Relaxed structures: bilayer MgTl2Se4

The layers stand free in vacuum.

The bilayer (2 Mg, 8 Se and 4 Tl atoms), relaxed in r2SCAN+rVV10:
14
Lattice="4.122 0 0 -2.061 3.5698 0 0 0 37.8" pbc="T T F"
Se 0 0 7.055
Tl 0 2.38 8.345
Se 0 2.38 10.916
Mg 0 0 12.228
Se 2.061 1.19 13.539
Tl 2.061 1.19 16.113
Se 0 0 17.404
Se 2.061 1.19 20.396
Tl 0 0 21.687
Se 0 0 24.261
Mg 2.061 1.19 25.572
Se 0 2.38 26.884
Tl 0 2.38 29.455
Se 2.061 1.19 30.745

One layer alone (1 Mg, 4 Se and 2 Tl atoms), relaxed in r2SCAN+rVV10:
7
Lattice="4.122 0 0 -2.061 3.5698 0 0 0 37.8" pbc="T T F"
Se 2.061 1.19 20.396
Tl 0 0 21.688
Se 0 0 24.26
Mg 2.061 1.19 25.571
Se 0 2.38 26.883
Tl 0 2.38 29.455
Se 2.061 1.19 30.746
